Relaxed structures from a DFT study of the aqueous cleavage of the Ga-N bond of Ga(OH)2(H2O)-NH2 (a cluster model of GaN) by H3PO4; 3 further explicit waters

They can include metastable forms and fragments. Learned potentials proposed many of the starting structures.

The reactants' complex (1 Ga, 15 H, 1 N, 10 O and 1 P atoms, singlet), relaxed in B3LYP-D4 in a continuum of water:
28
pbc="F F F"
O -0.301 -1.585 0.188
Ga -1.769 -0.921 -0.836
O -3.155 -2.038 -0.431
O -1.178 -0.787 -2.578
N -2.065 0.939 -0.218
O 1.938 -0.555 -0.437
P 2.084 0.358 -1.651
O 1.374 -0.311 -2.91
O 1.204 1.673 -1.403
O 3.48 0.712 -2.044
O -0.287 -1.161 2.765
O 0.292 2.067 1.066
O 1.971 0.231 2.132
H -0.367 -1.478 1.192
H -3.976 -1.771 -0.871
H -1.428 -1.558 -3.11
H 0.389 -0.508 -2.781
H -1.255 1.317 0.309
H -2.229 1.568 -1.012
H 0.609 -1.186 -0.088
H -2.887 1.002 0.391
H 0.903 1.833 -0.463
H -0.147 -1.962 3.295
H 0.587 -0.701 2.744
H 0.334 2.976 1.399
H 0.909 1.533 1.624
H 2.839 0.382 2.535
H 2.131 -0.069 1.198

The products' complex (1 Ga, 15 H, 1 N, 10 O and 1 P atoms, singlet), relaxed in B3LYP-D4 in a continuum of water:
28
pbc="F F F"
O 1.094 -1.411 -1.664
Ga 0.093 0.144 -1.489
O 0.995 1.734 -1.792
O -1.477 -0.072 -2.453
N 2.404 2.361 0.489
O -2.494 -0.503 1.137
P -0.983 -0.287 1.543
O -0.371 -1.717 1.841
O -0.911 0.547 2.776
O -0.227 0.328 0.354
O 0.546 2.822 2.549
O -2.74 -1.962 -0.991
O -0.304 -3.203 -0.32
H 1.254 -1.633 -2.594
H 1.483 1.737 -2.629
H -1.987 0.75 -2.51
H 2.99 1.556 0.734
H 1.719 2.536 1.266
H 1.894 2.156 -0.414
H -2.642 -1.089 0.312
H 3.007 3.182 0.372
H 0.294 -2.637 -0.893
H 0.015 1.994 2.673
H 0.962 2.989 3.409
H -1.999 -2.587 -0.836
H -2.36 -1.297 -1.626
H 0.082 -4.092 -0.294
H -0.336 -2.345 1.05

An intermediate (1 Ga, 15 H, 1 N, 10 O and 1 P atoms, singlet), relaxed in B3LYP-D4 in a continuum of water:
28
pbc="F F F"
O 1.807 1.876 0.506
Ga 1.146 0.256 1.064
O 2.159 -0.923 2.054
O 0.152 1.166 -3.507
N -0.484 0.491 2.171
O -1.786 -1.127 -0.416
P -0.418 -1.451 -1.146
O 0.662 -0.516 -0.567
O -0.111 -2.934 -0.722
O -0.511 -1.354 -2.632
O 0.747 -3.211 1.714
O -2.192 1.425 -0.037
O -0.188 2.725 -1.234
H 2.062 2.458 1.237
H 3.064 -1.009 1.716
H -0.464 1.414 -4.212
H -0.111 0.248 -3.245
H -0.838 -0.405 2.523
H -0.304 1.089 2.984
H -2.006 -0.143 -0.342
H -1.236 0.926 1.612
H 0.211 -3.06 0.237
H 1.307 -3.996 1.811
H 1.342 -2.431 1.885
H -1.494 1.961 -0.515
H -3.048 1.825 -0.252
H -0.034 2.196 -2.053
H 0.565 2.504 -0.636
